Relaxed point defects in Zn4SeS3 (P-43m)

Each is one defect in a periodic cell, named by the atoms that it adds and removes. Nearby atoms may have rearranged, and its site needn't be the most stable one. Unless it was free, the lattice is the bulk crystal's, which may come from another functional.

Li in place of one Zn atom (LiS48Se16Zn63, charge -1), relaxed in r2SCAN+rVV10:
128
Lattice="10.8733 10.8733 0 10.8733 0 -10.8733 0 10.8733 -10.8733" pbc="T T T"
Se 10.903 10.901 -21.716
Zn 14.895 14.896 -20.388
Zn 17.71 17.711 -20.355
Zn 20.383 20.384 -20.385
Li 12.308 12.307 -20.324
S 10.869 8.158 -19.027
S 8.158 10.871 -19.028
S 16.298 13.59 -19.032
S 13.588 16.299 -19.033
S 19.023 16.309 -19.026
S 16.307 19.025 -19.026
Zn 12.294 9.492 -17.718
Zn 14.892 12.23 -17.725
Zn 9.494 12.293 -17.719
Zn 12.231 14.892 -17.726
Zn 17.689 14.904 -17.714
Zn 14.903 17.69 -17.714
Zn 20.355 17.711 -17.711
Zn 17.711 20.356 -17.712
Se 10.869 10.869 -16.317
Se 16.318 10.877 -16.303
S 8.149 13.59 -16.303
S 13.589 13.589 -16.322
S 19.024 13.595 -16.312
Se 10.877 16.317 -16.304
Se 16.307 16.309 -16.312
Se 21.739 16.31 -16.309
S 13.594 19.025 -16.313
S 19.023 19.026 -16.311
Se 16.31 21.74 -16.31
Zn 12.269 6.832 -14.915
Zn 9.482 9.483 -14.922
Zn 14.92 9.477 -14.922
Zn 6.832 12.269 -14.917
Zn 12.265 12.265 -14.935
Zn 17.71 12.264 -14.908
Zn 9.478 14.919 -14.923
Zn 14.904 14.905 -14.927
Zn 20.355 14.906 -14.906
Zn 12.263 17.709 -14.91
Zn 17.7 17.704 -14.914
Zn 14.905 20.356 -14.907
S 10.87 2.72 -13.588
S 10.868 8.153 -13.594
S 2.719 10.871 -13.589
S 8.152 10.869 -13.594
S 13.59 10.873 -13.597
S 10.873 13.59 -13.597
S 16.308 13.595 -13.596
S 13.594 16.309 -13.596
S 19.024 16.31 -13.594
S 16.307 19.027 -13.594
Zn 12.295 4.03 -12.256
Zn 9.482 6.822 -12.261
Zn 14.92 6.825 -12.27
Zn 6.821 9.484 -12.261
Zn 12.27 9.474 -12.272
Zn 17.714 9.479 -12.268
Zn 4.029 12.295 -12.257
Zn 9.475 12.27 -12.271
Zn 14.917 12.264 -12.271
Zn 6.825 14.92 -12.27
Zn 12.265 14.916 -12.272
Zn 17.712 14.906 -12.262
Zn 9.478 17.714 -12.267
Zn 14.906 17.711 -12.262
Zn 20.384 12.233 -12.233
Zn 12.232 20.383 -12.236
S 8.159 2.719 -10.876
Se 10.87 5.429 -10.878
S 2.719 8.159 -10.877
S 8.152 8.153 -10.879
S 13.591 8.151 -10.876
Se 5.428 10.871 -10.878
Se 10.872 10.871 -10.876
Se 16.31 10.874 -10.874
S 8.152 13.591 -10.875
S 13.591 13.592 -10.876
Se 10.874 16.311 -10.873
Se 16.311 16.311 -10.88
Zn 9.495 4.026 -9.451
Zn 6.832 6.829 -9.476
Zn 12.265 6.811 -9.481
Zn 4.027 9.491 -9.45
Zn 9.474 9.474 -9.476
Zn 14.916 9.474 -9.481
Zn 6.811 12.266 -9.479
Zn 12.267 12.267 -9.478
Zn 17.722 12.268 -9.478
Zn 9.474 14.917 -9.48
Zn 14.918 14.919 -9.476
Zn 12.267 17.723 -9.477
S 5.439 2.718 -8.156
S 2.718 5.44 -8.156
S 8.149 5.445 -8.158
S 5.447 8.148 -8.157
S 10.873 8.151 -8.158
S 8.151 10.873 -8.158
S 13.591 10.872 -8.156
S 10.872 13.592 -8.155
S 10.844 2.731 -8.141
S 2.731 10.842 -8.142
Zn 6.842 4.043 -6.83
Zn 4.045 6.84 -6.827
Zn 9.478 6.822 -6.827
Zn 6.824 9.476 -6.826
Zn 12.264 9.474 -6.829
Zn 9.473 12.265 -6.828
Zn 14.919 12.269 -6.827
Zn 12.269 14.919 -6.827
S 2.718 2.719 -5.436
Se 5.439 5.437 -5.439
S 2.718 8.148 -5.429
S 8.157 8.156 -5.437
Se 10.874 10.875 -5.437
Zn 4.045 4.045 -4.034
Zn 6.833 6.832 -4.041
Zn 9.477 9.479 -4.032
Zn 12.267 12.269 -4.023
S 5.448 2.719 -2.729
S 2.719 5.448 -2.729
S 8.157 5.439 -2.72
S 5.439 8.156 -2.72
S 10.875 8.156 -2.719
S 8.156 10.876 -2.718
S 2.738 2.738 -0.036
Se 5.446 5.446 0.001
S 8.156 8.157 0.001

Li in place of one Zn atom (LiS48Se16Zn63, charge +1), relaxed in r2SCAN+rVV10:
128
Lattice="10.8733 10.8733 0 10.8733 0 -10.8733 0 10.8733 -10.8733" pbc="T T T"
Zn 14.985 14.919 -20.422
Zn 17.733 17.737 -20.354
Li 12.795 12.346 -20.277
Zn 20.258 20.394 -20.24
S 10.833 8.184 -19.015
S 19.016 16.315 -19.026
Zn 9.351 12.119 -17.765
Zn 12.288 9.458 -17.68
Zn 14.984 12.196 -17.702
Zn 17.694 14.912 -17.707
Zn 14.905 17.712 -17.711
Zn 20.326 17.706 -17.693
Zn 17.575 20.279 -17.636
Zn 12.607 15.178 -17.439
Se 10.839 10.87 -16.35
S 13.609 13.526 -16.305
S 19.016 13.595 -16.306
Se 16.278 16.305 -16.316
Se 21.719 16.316 -16.304
S 18.991 19.023 -16.301
Zn 12.252 6.831 -14.915
Zn 9.463 9.476 -14.922
Zn 14.901 9.469 -14.91
Zn 12.202 12.248 -14.911
Zn 6.852 12.262 -14.949
Zn 17.733 12.266 -14.882
Zn 9.452 14.87 -14.916
Zn 14.907 14.908 -14.905
Zn 20.327 14.925 -14.913
Zn 12.238 17.706 -14.912
Zn 17.671 17.709 -14.91
Zn 14.881 20.36 -14.904
S 10.833 2.733 -13.563
S 10.847 8.146 -13.602
S 8.143 10.868 -13.603
S 13.548 10.861 -13.616
S 10.849 13.586 -13.589
S 16.263 13.57 -13.614
S 13.561 16.312 -13.597
S 18.992 16.32 -13.597
S 16.269 19.034 -13.587
S 19.069 10.876 -13.535
Zn 12.491 20.173 -12.445
Zn 12.289 4.065 -12.288
Zn 9.464 6.824 -12.269
Zn 14.902 6.836 -12.277
Zn 6.823 9.477 -12.268
Zn 12.237 9.469 -12.277
Zn 17.689 9.479 -12.265
Zn 4.109 12.32 -12.279
Zn 9.451 12.258 -12.259
Zn 14.861 12.255 -12.285
Zn 6.834 14.924 -12.281
Zn 12.248 14.905 -12.267
Zn 17.577 14.983 -12.339
Zn 14.883 17.714 -12.259
Zn 20.257 12.379 -12.226
Zn 9.462 17.685 -12.241
Se 10.84 5.398 -10.878
S 8.143 8.144 -10.881
S 13.548 8.132 -10.886
S 19.07 8.213 -10.872
Se 16.242 10.844 -10.903
Se 5.431 10.867 -10.881
Se 10.853 10.869 -10.879
S 8.139 13.595 -10.879
S 13.564 13.587 -10.88
S 18.804 13.622 -10.94
Se 10.858 16.3 -10.87
Se 16.251 16.333 -10.862
S 2.692 8.174 -10.819
Se 10.685 0.533 -10.341
Zn 9.351 3.982 -9.625
Zn 6.852 6.797 -9.484
Zn 12.201 6.835 -9.496
Zn 9.45 9.487 -9.488
Zn 14.86 9.46 -9.489
Zn 6.819 12.263 -9.485
Zn 12.24 12.264 -9.481
Zn 17.57 12.257 -9.489
Zn 9.454 14.906 -9.471
Zn 14.858 14.924 -9.476
Zn 4.107 9.468 -9.426
Zn 12.2 17.705 -9.447
S 10.614 2.157 -8.716
S 8.178 5.368 -8.177
S 13.605 5.441 -8.22
S 16.261 8.132 -8.177
S 10.848 8.16 -8.163
S 8.138 10.871 -8.155
S 13.563 10.867 -8.159
S 5.431 13.588 -8.16
S 10.858 13.592 -8.156
S 13.553 16.325 -8.15
S 5.479 8.104 -8.141
S 2.814 10.763 -8.063
S 18.803 10.806 -8.125
S 16.243 13.601 -8.146
Zn 9.451 6.83 -6.876
Zn 6.8 4.028 -6.844
Zn 4.03 6.827 -6.827
Zn 6.833 9.466 -6.823
Zn 12.248 9.478 -6.839
Zn 9.453 12.275 -6.84
Zn 14.858 12.27 -6.821
Zn 12.239 14.922 -6.824
S 8.179 2.697 -5.508
Se 10.841 5.416 -5.46
Se 5.435 5.429 -5.446
S 2.714 8.133 -5.418
S 8.169 8.136 -5.433
S 13.561 8.15 -5.435
Se 5.483 10.848 -5.382
Se 10.857 10.877 -5.449
Se 16.25 10.885 -5.413
S 13.553 13.597 -5.423
Zn 9.461 9.505 -4.06
Zn 4.029 4.045 -4.046
Zn 6.814 6.827 -4.045
Zn 12.2 12.297 -4.042
S 5.48 2.734 -2.772
S 2.69 0.055 -2.699
S 8.17 5.442 -2.74
S 2.715 5.456 -2.741
S 5.439 8.154 -2.721
S 10.849 8.184 -2.691
S 2.818 2.812 -0.111
Se 5.483 5.493 -0.026
